Relaxed point defects in Sn2TeI2 (R-3m)

Each is one defect in a periodic cell, named by the atoms that it adds and removes. Nearby atoms may have rearranged, and its site needn't be the most stable one. Unless it was free, the lattice is the bulk crystal's, which may come from another functional.

One interstitial H atom (HI20Sn20Te10, charge +1), loosely relaxed in r2SCAN+rVV10:
51
Lattice="11.1855 -3.8748 0 -4.4742 2.5832 -10.6918 0 15.4991 0" pbc="T T T"
Te -0.001 2.561 -10.687
Te 4.476 2.559 -10.684
Te -2.235 6.432 -10.678
Te 2.227 6.42 -10.675
Te -4.463 10.301 -10.687
Te 0.007 10.312 -10.678
Te 4.47 10.313 -10.67
Te -2.215 14.196 -10.686
Te 2.24 14.186 -10.684
Te 6.71 14.189 -10.688
Sn 2.228 1.276 -8.858
Sn 6.642 1.323 -8.868
Sn 0.089 5.185 -8.903
Sn 4.502 5.122 -8.827
Sn -2.229 9.02 -8.84
Sn 6.67 8.964 -8.815
Sn 2.232 9.057 -8.813
Sn 0.021 12.882 -8.822
Sn 4.457 12.902 -8.843
Sn -2.22 16.706 -8.825
I 4.442 -0.008 -6.984
I 2.243 3.871 -6.984
I 6.694 3.86 -6.967
I 0.008 7.722 -6.979
I 4.489 7.742 -6.965
I -2.242 11.612 -6.981
I 2.229 11.598 -6.954
I 6.715 11.574 -6.999
I -0.022 15.481 -6.968
I -2.29 3.869 -6.819
H 7.793 -0.693 -5.308
I 6.758 -1.336 -3.897
I 0.031 2.549 -3.696
I 4.497 2.567 -3.701
I 8.951 2.581 -3.674
I 2.25 6.434 -3.709
I 6.726 6.42 -3.685
I -0.01 10.286 -3.696
I 4.472 10.303 -3.682
I 8.973 10.298 -3.705
I 2.231 14.16 -3.687
Sn 9.034 -2.662 -1.806
Sn 2.255 1.266 -1.822
Sn 6.706 1.346 -1.84
Sn 0.027 5.133 -1.829
Sn 4.466 5.159 -1.842
Sn 8.996 5.189 -1.846
Sn 2.252 8.977 -1.846
Sn 6.716 9.016 -1.826
Sn 4.383 12.841 -1.757
Sn -0.02 12.909 -1.847

One interstitial H atom (HI20Sn20Te10, charge -1), loosely relaxed in r2SCAN+rVV10:
51
Lattice="11.1855 -3.8748 0 -4.4742 2.5832 -10.6918 0 15.4991 0" pbc="T T T"
Te -4.466 2.606 -10.676
Te 2.23 6.438 -10.688
Te 4.466 10.352 -10.676
Te -2.265 14.18 -10.686
Te 2.281 14.237 -10.669
Te 0.082 2.521 -10.634
Te 4.483 2.595 -10.403
Sn -0.066 5.172 -8.892
Sn 6.714 8.944 -8.9
Sn -2.28 9.03 -8.912
Sn 0.019 12.946 -8.933
Sn 4.48 12.935 -8.865
Sn -2.329 16.767 -8.87
Sn 6.741 1.276 -8.772
Sn 4.43 5.211 -8.752
Sn 2.207 9.065 -8.849
Sn 2.216 1.249 -8.748
I -0.023 7.757 -7.007
I -2.278 11.553 -7.017
I 2.231 11.59 -6.994
I 6.731 11.601 -6.991
I -0.027 15.362 -6.953
I 4.488 -0.038 -6.918
I -2.168 3.824 -6.904
I 2.242 3.923 -6.919
I 6.7 3.892 -6.932
I 4.44 7.844 -6.923
I 0.423 2.253 -3.929
I 6.567 -1.356 -3.791
I 8.905 2.738 -3.792
I 4.573 2.503 -3.665
I 2.246 6.434 -3.704
I 6.703 6.478 -3.684
I -0.01 10.337 -3.699
I 4.478 10.313 -3.698
I 8.953 10.308 -3.694
I 2.285 14.111 -3.685
H 9.276 -0.19 -2.65
Sn 8.997 -2.073 -2.103
Sn -0.423 4.861 -2.109
Sn 2.322 1.213 -1.752
Sn 4.41 5.175 -1.833
Sn 8.938 5.211 -1.807
Sn 2.177 8.956 -1.845
Sn 6.749 9.089 -1.834
Sn 4.464 12.828 -1.795
Sn -0.036 12.972 -1.836
Sn 6.685 1.301 -1.735
Te 2.199 3.817 -0.019
Te 11.137 3.815 -0.033
Te 4.456 7.708 -0.025

One interstitial H atom (HI20Sn20Te10, atomic moments summing to 0.5 μB), loosely relaxed in r2SCAN+rVV10:
51
Lattice="11.1855 -3.8748 0 -4.4742 2.5832 -10.6918 0 15.4991 0" pbc="T T T"
Te -0.003 2.561 -10.674
Te 4.475 2.557 -10.684
Te 6.705 6.43 -10.688
Te 0.001 10.309 -10.677
Te 4.482 10.31 -10.673
Te -2.19 14.208 -10.676
Te 6.707 14.188 -10.68
Te 2.246 14.157 -10.633
Sn 6.674 1.322 -8.877
Sn 6.755 9.027 -8.885
Sn -2.216 16.708 -8.862
Sn 2.228 1.282 -8.838
Sn -0.028 5.157 -8.837
Sn 4.464 5.16 -8.838
Sn -2.245 9.023 -8.845
Sn 2.249 9.016 -8.838
Sn 0.002 12.876 -8.812
Sn 4.47 12.878 -8.817
I 4.464 0.004 -6.982
I 2.198 3.874 -6.975
I 6.679 3.868 -6.972
I -0.008 7.726 -6.987
I 4.469 7.722 -6.994
I -2.257 11.584 -6.958
I 2.234 11.575 -6.952
I 6.725 11.563 -6.979
I -0.016 15.477 -6.957
I -2.197 3.953 -6.912
H 7.81 -0.688 -5.347
I 6.721 -1.386 -3.851
I 0.006 2.53 -3.685
I 4.489 2.557 -3.701
I 8.933 2.58 -3.685
I 6.726 6.445 -3.704
I 2.234 6.459 -3.702
I 0.008 10.306 -3.677
I 4.486 10.312 -3.677
I 8.982 10.286 -3.685
I 2.284 14.158 -3.685
Sn 8.975 -2.663 -1.784
Sn 2.243 1.252 -1.829
Sn 6.69 1.319 -1.805
Sn 8.923 5.134 -1.799
Sn 0.006 5.15 -1.844
Sn 4.469 5.161 -1.848
Sn 2.239 9.025 -1.826
Sn 6.719 9.014 -1.821
Sn 0.025 12.874 -1.827
Sn 4.55 12.898 -1.842
Te 6.683 3.83 -0.002
Te 2.226 3.866 -0.022
